Relaxed crystal structures

NbMoN (I41md), relaxed in r2SCAN:
{"group": "I4_1md", "cell": {"a": 4.329, "c": 8.057}, "sites": [["Nb", "4a", 0, 0, 0.262], ["Mo", "4a", 0, 0, 0.7354], ["N", "4a", 0, 0, -0.0038]]}

NbTcN (P4/nmm), relaxed in r2SCAN:
{"group": "P4/nmm", "origin": 2, "cell": {"a": 3.048, "c": 7.76}, "sites": [["Nb", "2c", 0.25, 0.25, 0.1637], ["Tc", "2c", 0.25, 0.25, 0.6036], ["N", "2c", 0.25, 0.25, 0.872]]}

RuNbN (P4/nmm), relaxed in r2SCAN:
{"group": "P4/nmm", "origin": 2, "cell": {"a": 3.02, "c": 7.877}, "sites": [["Nb", "2c", 0.25, 0.25, 0.1641], ["Ru", "2c", 0.25, 0.25, 0.6136], ["N", "2c", 0.25, 0.25, 0.877]]}

VTcN (P4/nmm), relaxed in r2SCAN:
{"group": "P4/nmm", "origin": 2, "cell": {"a": 2.88, "c": 7.67}, "sites": [["V", "2c", 0.25, 0.25, 0.1473], ["Tc", "2c", 0.25, 0.25, 0.609], ["N", "2c", 0.25, 0.25, 0.8729]]}

MoTcN (P4/nmm), relaxed in PBEsol:
{"group": "P4/nmm", "origin": 2, "cell": {"a": 2.957, "c": 7.821}, "sites": [["Mo", "2c", 0.25, 0.25, 0.1575], ["Tc", "2c", 0.25, 0.25, 0.6104], ["N", "2c", 0.25, 0.25, 0.8706]]}

WMoN (P4/nmm), relaxed in r2SCAN:
{"group": "P4/nmm", "origin": 2, "cell": {"a": 3.037, "c": 7.8}, "sites": [["Mo", "2c", 0.25, 0.25, 0.1617], ["W", "2c", 0.25, 0.25, 0.6091], ["N", "2c", 0.25, 0.25, 0.8771]]}

WMoN (Pbcm), relaxed in r2SCAN:
{"group": "Pbcm", "cell": {"a": 7.761, "b": 4.331, "c": 4.282}, "sites": [["Mo", "4d", 0.1608, 0.0267, 0.25], ["W", "4d", 0.6081, 0.0057, 0.25], ["N", "4d", 0.8759, 0.0268, 0.25]]}

WMoN (P-421m), relaxed in PBEsol:
{"group": "P-42_1m", "cell": {"a": 4.275, "c": 7.751}, "sites": [["Mo", "4e", 0.2714, 0.7714, 0.1573], ["W", "4e", 0.2558, 0.7558, 0.6093], ["N", "4e", 0.2699, 0.7699, 0.8756]]}

NbTcN (P4/mmm), relaxed in r2SCAN:
{"group": "P4/mmm", "cell": {"a": 3.06, "c": 11.61}, "sites": [["Nb", "1a", 0, 0, 0], ["N", "1c", 0.5, 0.5, 0], ["N", "2g", 0, 0, 0.1878], ["Nb", "2h", 0.5, 0.5, 0.2019], ["Tc", "2g", 0, 0, 0.3628], ["Tc", "1d", 0.5, 0.5, 0.5]]}

NbMoN (P4/mmm), relaxed in r2SCAN:
{"group": "P4/mmm", "cell": {"a": 3.132, "c": 11.47}, "sites": [["Nb", "1a", 0, 0, 0], ["N", "1c", 0.5, 0.5, 0], ["N", "2g", 0, 0, 0.1839], ["Nb", "2h", 0.5, 0.5, 0.2015], ["Mo", "2g", 0, 0, 0.3637], ["Mo", "1d", 0.5, 0.5, 0.5]]}

ZrNbN (P4/mmm), relaxed in r2SCAN:
{"group": "P4/mmm", "cell": {"a": 3.265, "c": 12.026}, "sites": [["Zr", "1a", 0, 0, 0], ["N", "1c", 0.5, 0.5, 0], ["N", "2g", 0, 0, 0.1835], ["Zr", "2h", 0.5, 0.5, 0.1968], ["Nb", "2g", 0, 0, 0.3696], ["Nb", "1d", 0.5, 0.5, 0.5]]}

TiNbN (P4/mmm), relaxed in PBEsol:
{"group": "P4/mmm", "cell": {"a": 3.061, "c": 11.754}, "sites": [["Ti", "1a", 0, 0, 0], ["N", "1c", 0.5, 0.5, 0], ["N", "2g", 0, 0, 0.1751], ["Ti", "2h", 0.5, 0.5, 0.1739], ["Nb", "2g", 0, 0, 0.3551], ["Nb", "1d", 0.5, 0.5, 0.5]]}

ScNbN (P4/mmm), relaxed in PBEsol:
{"group": "P4/mmm", "cell": {"a": 3.221, "c": 11.807}, "sites": [["Sc", "1a", 0, 0, 0], ["N", "1c", 0.5, 0.5, 0], ["N", "2g", 0, 0, 0.1896], ["Sc", "2h", 0.5, 0.5, 0.1812], ["Nb", "2g", 0, 0, 0.3666], ["Nb", "1d", 0.5, 0.5, 0.5]]}

ZrNbN (P4/mmm), relaxed in r2SCAN:
{"group": "P4/mmm", "cell": {"a": 3.28, "c": 19.76}, "sites": [["Zr", "1a", 0, 0, 0], ["N", "1c", 0.5, 0.5, 0], ["N", "2g", 0, 0, 0.1148], ["Zr", "2h", 0.5, 0.5, 0.1176], ["Zr", "2g", 0, 0, 0.2318], ["N", "2h", 0.5, 0.5, 0.2283], ["Nb", "2h", 0.5, 0.5, 0.3374], ["Nb", "2g", 0, 0, 0.4152], ["Nb", "1d", 0.5, 0.5, 0.5]]}

HfNbN (P4/mmm), relaxed in PBEsol:
{"group": "P4/mmm", "cell": {"a": 3.206, "c": 11.922}, "sites": [["Hf", "1a", 0, 0, 0], ["N", "1c", 0.5, 0.5, 0], ["N", "2g", 0, 0, 0.182], ["Hf", "2h", 0.5, 0.5, 0.1946], ["Nb", "2g", 0, 0, 0.3684], ["Nb", "1d", 0.5, 0.5, 0.5]]}

TiTcN (P4/mmm), relaxed in r2SCAN:
{"group": "P4/mmm", "cell": {"a": 2.975, "c": 11.357}, "sites": [["Ti", "1a", 0, 0, 0], ["N", "1c", 0.5, 0.5, 0], ["N", "2g", 0, 0, 0.1797], ["Ti", "2h", 0.5, 0.5, 0.1933], ["Tc", "2g", 0, 0, 0.3588], ["Tc", "1d", 0.5, 0.5, 0.5]]}

ZrNbN (P4/nmm), relaxed in r2SCAN:
{"group": "P4/nmm", "origin": 2, "cell": {"a": 3.277, "c": 15.878}, "sites": [["Zr", "2c", 0.25, 0.25, 0.0751], ["N", "2c", 0.25, 0.25, 0.2114], ["Nb", "2c", 0.25, 0.25, 0.3478], ["Nb", "2c", 0.25, 0.25, 0.5517], ["Zr", "2c", 0.25, 0.25, 0.781], ["N", "2c", 0.25, 0.25, 0.9291]]}
